Relaxed structures: Sc6TeO12

Hydrostatic pressure was applied to Sc6TeO12. The atoms and the lattice relaxed at each pressure.

Sc6TeO12 (R-3), relaxed in HSE06 (VASP):
{"group": "R-3", "cell": {"a": 9.259, "c": 8.737}, "sites": [["O", "18f", 0.0251, 0.8066, 0.3961], ["O", "18f", 0.0273, 0.8409, 0.8826], ["Sc", "18f", 0.0339, 0.7852, 0.6403], ["Te", "3a", 0, 0, 0]]}

Sc6TeO12 (R-3), relaxed in r2SCAN (VASP):
{"group": "R-3", "cell": {"a": 9.271, "c": 8.754}, "sites": [["O", "18f", 0.0256, 0.8071, 0.396], ["O", "18f", 0.0297, 0.8416, 0.8826], ["Sc", "18f", 0.0347, 0.7853, 0.6404], ["Te", "3a", 0, 0, 0]]}

Sc6TeO12 (R-3), at 4 GPa, relaxed in HSE06 (VASP):
{"group": "R-3", "cell": {"a": 9.192, "c": 8.678}, "sites": [["O", "18f", 0.0257, 0.8072, 0.396], ["O", "18f", 0.0303, 0.842, 0.8826], ["Sc", "18f", 0.0348, 0.7851, 0.6404], ["Te", "3a", 0, 0, 0]]}

Sc6TeO12 (R-3), at 4 GPa, relaxed in PBEsol (VASP):
{"group": "R-3", "cell": {"a": 9.166, "c": 8.658}, "sites": [["O", "18f", 0.0265, 0.8083, 0.3958], ["O", "18f", 0.0333, 0.841, 0.8819], ["Sc", "18f", 0.0354, 0.7847, 0.6394], ["Te", "3a", 0, 0, 0]]}

Sc6TeO12 (R-3), at 4 GPa, relaxed in r2SCAN (VASP):
{"group": "R-3", "cell": {"a": 9.205, "c": 8.693}, "sites": [["O", "18f", 0.0262, 0.8077, 0.3959], ["O", "18f", 0.0325, 0.8426, 0.8826], ["Sc", "18f", 0.0356, 0.7852, 0.6405], ["Te", "3a", 0, 0, 0]]}

Sc6TeO12 (R-3), at 8 GPa, relaxed in HSE06 (VASP):
{"group": "R-3", "cell": {"a": 9.131, "c": 8.622}, "sites": [["O", "18f", 0.0263, 0.8078, 0.3958], ["O", "18f", 0.0327, 0.8429, 0.8826], ["Sc", "18f", 0.0356, 0.785, 0.6404], ["Te", "3a", 0, 0, 0]]}

Sc6TeO12 (R-3), at 8 GPa, relaxed in PBEsol (VASP):
{"group": "R-3", "cell": {"a": 9.105, "c": 8.6}, "sites": [["O", "18f", 0.0271, 0.8089, 0.3956], ["O", "18f", 0.0358, 0.842, 0.8819], ["Sc", "18f", 0.0361, 0.7846, 0.6395], ["Te", "3a", 0, 0, 0]]}

Sc6TeO12 (R-3), at 8 GPa, relaxed in r2SCAN (VASP):
{"group": "R-3", "cell": {"a": 9.145, "c": 8.636}, "sites": [["O", "18f", 0.0267, 0.8084, 0.3957], ["O", "18f", 0.0348, 0.8435, 0.8826], ["Sc", "18f", 0.0363, 0.785, 0.6405], ["Te", "3a", 0, 0, 0]]}

Sc6TeO12 (R-3), at 12 GPa, relaxed in HSE06 (VASP):
{"group": "R-3", "cell": {"a": 9.076, "c": 8.57}, "sites": [["O", "18f", 0.0268, 0.8084, 0.3956], ["O", "18f", 0.0348, 0.8437, 0.8826], ["Sc", "18f", 0.0362, 0.7849, 0.6404], ["Te", "3a", 0, 0, 0]]}

Sc6TeO12 (R-3), at 12 GPa, relaxed in PBEsol (VASP):
{"group": "R-3", "cell": {"a": 9.05, "c": 8.545}, "sites": [["O", "18f", 0.0275, 0.8095, 0.3953], ["O", "18f", 0.0378, 0.8428, 0.8819], ["Sc", "18f", 0.0367, 0.7844, 0.6395], ["Te", "3a", 0, 0, 0]]}

Sc6TeO12 (R-3), at 12 GPa, relaxed in r2SCAN (VASP):
{"group": "R-3", "cell": {"a": 9.09, "c": 8.583}, "sites": [["O", "18f", 0.0272, 0.809, 0.3954], ["O", "18f", 0.0367, 0.8443, 0.8825], ["Sc", "18f", 0.0369, 0.7849, 0.6405], ["Te", "3a", 0, 0, 0]]}
